Relaxed structures: Immm Na2PtO2(011) on P42/mnm SnO2(110)

4 cells of Na2PtO2(011) on 3 of SnO2(110), with [100] along [001]; the film is strained by +2.2% and −3.0% in the plane and +1.3% along its normal. The learned potential PET-MAD placed the film on the substrate, for up to three pairs of terminations. DFT then relaxed up to 6 Å on each side of the interface, with the rest of the substrate held and the rest of the film rigid, and the same atoms of each slab alone.

The interface (40 Na, 112 O, 20 Pt and 36 Sn atoms), relaxed in r2SCAN+rVV10:
208
Lattice="3.2048 0 0 0 20.1608 0 0 0 53.76" pbc="T T F"
O 3.204 0 6.667
O 3.204 6.721 6.667
O 3.204 13.441 6.667
O 1.602 2.111 7.84
O 1.602 4.6 7.837
Sn 1.602 6.716 7.832
O 1.602 8.831 7.84
O 1.602 11.32 7.837
Sn 1.602 13.437 7.832
O 1.602 15.552 7.84
O 1.602 18.04 7.837
Sn 1.602 20.157 7.832
Sn 3.204 3.356 8.103
Sn 3.204 10.076 8.103
Sn 3.204 16.796 8.103
O 0.001 6.716 9.28
O 0.001 13.437 9.28
O 0.001 20.157 9.28
O 3.204 3.359 10.096
O 3.204 10.08 10.096
O 3.204 16.8 10.096
Sn 0 6.718 11.326
Sn 0 13.438 11.326
Sn 0 20.158 11.326
O 1.603 1.313 11.373
Sn 1.602 3.358 11.415
O 1.602 5.403 11.374
O 1.603 8.033 11.373
Sn 1.602 10.078 11.415
O 1.602 12.123 11.374
O 1.603 14.753 11.373
Sn 1.602 16.798 11.415
O 1.602 18.843 11.374
O 0 3.36 12.672
O 0 10.08 12.672
O 0 16.801 12.672
O 0 0 13.42
O 0 6.72 13.42
O 0 13.441 13.42
Sn 1.602 0 14.726
O 1.602 2.054 14.726
Sn 0 3.36 14.726
O 1.602 4.666 14.726
Sn 1.602 6.72 14.726
O 1.602 8.774 14.726
Sn 0 10.08 14.726
O 1.602 11.386 14.726
Sn 1.602 13.441 14.726
O 1.602 15.495 14.726
Sn 0 16.801 14.726
O 1.602 18.107 14.726
O 0 0 16.032
O 0 6.72 16.032
O 0 13.441 16.032
O 0 3.36 16.78
O 0 10.08 16.78
O 0 16.801 16.78
Sn 0 0 18.086
O 1.602 1.306 18.086
Sn 1.602 3.36 18.086
O 1.602 5.414 18.086
Sn 0 6.72 18.086
O 1.602 8.026 18.086
Sn 1.602 10.08 18.086
O 1.602 12.134 18.086
Sn 0 13.441 18.086
O 1.602 14.747 18.086
Sn 1.602 16.801 18.086
O 1.602 18.855 18.086
O 0 3.36 19.392
O 0 10.08 19.392
O 0 16.801 19.392
O 0 0 20.14
O 0 6.72 20.14
O 0 13.441 20.14
Sn 1.603 6.722 21.405
Sn 1.603 13.435 21.404
O 1.603 18.112 21.434
Sn 1.603 20.155 21.401
O 1.603 2.043 21.453
Sn 0 3.358 21.459
O 1.603 4.675 21.458
O 1.604 8.77 21.482
Sn 0.001 10.084 21.492
O 1.604 11.39 21.458
O 1.603 15.479 21.47
Sn 0.001 16.802 21.468
O 0.001 6.742 22.738
O 0.001 13.386 22.742
O 0 20.14 22.73
O 0.001 3.354 23.509
O 0.001 16.846 23.515
O 0.002 10.119 23.574
Sn 0.001 0.002 24.723
Sn 0.002 6.687 24.732
Sn 0.003 13.471 24.734
O 1.603 1.261 24.927
Sn 1.604 3.34 24.88
O 1.604 5.415 24.942
O 1.605 14.735 24.895
Sn 1.604 16.811 24.914
Sn 1.606 10.089 24.995
O 1.603 18.913 25.036
O 1.604 7.954 25.12
O 1.606 12.22 25.207
O 0.003 3.269 26.146
O 0.001 16.829 26.127
O 0.004 10.043 26.214
Na 1.621 3.134 27.936
Na 0.024 8.412 27.862
Na 1.625 12.811 27.887
Na 0.03 18.005 27.964
O 0.025 14.401 28.58
O 1.631 19.516 28.746
O 1.626 9.636 28.944
O 0.025 4.567 28.977
Pt 1.628 15.499 29.211
Pt 0.028 0.486 29.306
Pt 1.628 5.723 29.394
Pt 0.024 10.73 29.507
O 1.63 1.646 29.848
O 0.026 6.905 29.821
O 0.025 16.612 29.868
O 1.627 11.872 30.025
Na 1.629 18.19 30.593
Na 0.027 3.119 30.659
Na 1.628 8.299 30.709
Na 0.025 13.378 30.67
Na 1.631 0.964 32.099
Na 0.028 6.044 32.088
Na 0.029 16.106 32.132
Na 1.63 11.107 32.166
O 0.028 2.536 32.841
O 0.028 12.633 32.849
O 1.63 17.667 32.82
O 1.63 7.578 32.851
Pt 1.631 3.676 33.462
Pt 0.028 8.716 33.462
Pt 1.631 13.756 33.462
Pt 0.028 18.797 33.462
O 0.027 4.786 34.105
O 1.629 9.826 34.105
O 0.027 14.866 34.105
O 1.629 19.906 34.105
Na 0.03 1.296 34.774
Na 1.632 6.336 34.774
Na 0.03 11.376 34.774
Na 1.632 16.416 34.774
Na 0.028 4.139 36.291
Na 1.631 9.179 36.291
Na 0.028 14.219 36.291
Na 1.631 19.26 36.291
O 0.03 0.644 36.959
O 1.632 5.685 36.959
O 0.03 10.725 36.959
O 1.632 15.765 36.959
Pt 1.631 1.754 37.599
Pt 0.028 6.794 37.599
Pt 1.631 11.834 37.599
Pt 0.028 16.875 37.599
O 0.027 2.864 38.242
O 1.629 7.904 38.242
O 0.027 12.944 38.242
O 1.629 17.984 38.242
Na 1.632 4.414 38.912
Na 0.03 9.454 38.912
Na 1.632 14.494 38.912
Na 0.03 19.534 38.912
Na 0.028 2.217 40.428
Na 1.631 7.257 40.428
Na 0.028 12.297 40.428
Na 1.631 17.337 40.428
O 1.632 3.763 41.096
O 0.03 8.803 41.096
O 1.632 13.843 41.096
O 0.03 18.883 41.096
Pt 0.028 4.872 41.737
Pt 1.631 9.912 41.737
Pt 0.028 14.952 41.737
Pt 1.631 19.993 41.737
O 0.027 0.942 42.379
O 1.629 5.982 42.379
O 0.027 11.022 42.379
O 1.629 16.062 42.379
Na 1.63 2.517 43.047
Na 0.027 7.557 43.047
Na 1.63 12.597 43.047
Na 0.027 17.638 43.047
Na 0.016 0.351 44.556
Na 1.619 5.391 44.556
Na 0.016 10.431 44.556
Na 1.619 15.471 44.556
O 1.622 1.917 45.248
O 0.02 6.957 45.248
O 1.622 11.997 45.248
O 0.02 17.037 45.248
Pt 0.019 3.041 45.883
Pt 1.622 8.081 45.883
Pt 0.019 13.121 45.883
Pt 1.622 18.161 45.883
O 1.623 4.16 46.532
O 0.021 9.2 46.532
O 1.623 14.24 46.532
O 0.021 19.281 46.532
Na 1.627 0.628 47.111
Na 0.024 5.668 47.111
Na 1.627 10.709 47.111
Na 0.024 15.749 47.111

The strained slab of Immm Na2PtO2(011) alone (40 Na, 40 O and 20 Pt atoms), relaxed in r2SCAN+rVV10:
100
Lattice="3.2048 0 0 0 20.1608 0 0 0 33.6" pbc="T T F"
Na 1.642 2.922 7.285
Na 0.039 7.962 7.285
Na 1.642 13.002 7.285
Na 0.039 18.042 7.285
O 0.039 4.417 7.861
O 1.641 9.457 7.861
O 0.039 14.498 7.861
O 1.641 19.538 7.861
Pt 0.039 0.507 8.496
Pt 1.641 5.547 8.496
Pt 0.039 10.587 8.496
Pt 1.641 15.627 8.496
O 1.641 1.634 9.142
O 0.039 6.674 9.142
O 1.641 11.714 9.142
O 0.039 16.755 9.142
Na 0.039 3.195 9.847
Na 1.642 8.235 9.847
Na 0.039 13.276 9.847
Na 1.642 18.316 9.847
Na 1.64 1.02 11.34
Na 0.038 6.061 11.34
Na 1.64 11.101 11.34
Na 0.038 16.141 11.34
O 0.037 2.575 12.033
O 1.639 7.616 12.033
O 0.037 12.656 12.033
O 1.639 17.696 12.033
Pt 1.64 3.709 12.655
Pt 0.037 8.749 12.655
Pt 1.64 13.79 12.655
Pt 0.037 18.83 12.655
O 0.036 4.819 13.298
O 1.638 9.859 13.298
O 0.036 14.899 13.298
O 1.638 19.939 13.298
Na 0.039 1.329 13.968
Na 1.641 6.369 13.968
Na 0.039 11.409 13.968
Na 1.641 16.45 13.968
Na 0.037 4.172 15.485
Na 1.64 9.212 15.485
Na 0.037 14.253 15.485
Na 1.64 19.293 15.485
O 0.039 0.678 16.153
O 1.641 5.718 16.153
O 0.039 10.758 16.153
O 1.641 15.798 16.153
Pt 1.64 1.787 16.793
Pt 0.037 6.827 16.793
Pt 1.64 11.867 16.793
Pt 0.037 16.908 16.793
O 0.036 2.897 17.436
O 1.638 7.937 17.436
O 0.036 12.977 17.436
O 1.638 18.017 17.436
Na 1.641 4.447 18.105
Na 0.039 9.487 18.105
Na 1.641 14.527 18.105
Na 0.039 19.568 18.105
Na 0.037 2.25 19.622
Na 1.64 7.29 19.622
Na 0.037 12.331 19.622
Na 1.64 17.371 19.622
O 1.641 3.796 20.29
O 0.039 8.836 20.29
O 1.641 13.876 20.29
O 0.039 18.916 20.29
Pt 0.037 4.905 20.93
Pt 1.64 9.945 20.93
Pt 0.037 14.986 20.93
Pt 1.64 20.026 20.93
O 0.036 0.975 21.573
O 1.638 6.015 21.573
O 0.036 11.055 21.573
O 1.638 16.095 21.573
Na 1.639 2.55 22.241
Na 0.036 7.59 22.241
Na 1.639 12.631 22.241
Na 0.036 17.671 22.241
Na 0.025 0.384 23.749
Na 1.628 5.424 23.749
Na 0.025 10.464 23.749
Na 1.628 15.504 23.749
O 1.632 1.95 24.442
O 0.029 6.99 24.442
O 1.632 12.03 24.442
O 0.029 17.07 24.442
Pt 0.028 3.074 25.076
Pt 1.631 8.114 25.076
Pt 0.028 13.154 25.076
Pt 1.631 18.194 25.076
O 1.632 4.193 25.726
O 0.03 9.233 25.726
O 1.632 14.274 25.726
O 0.03 19.314 25.726
Na 1.636 0.661 26.304
Na 0.033 5.702 26.304
Na 1.636 10.742 26.304
Na 0.033 15.782 26.304
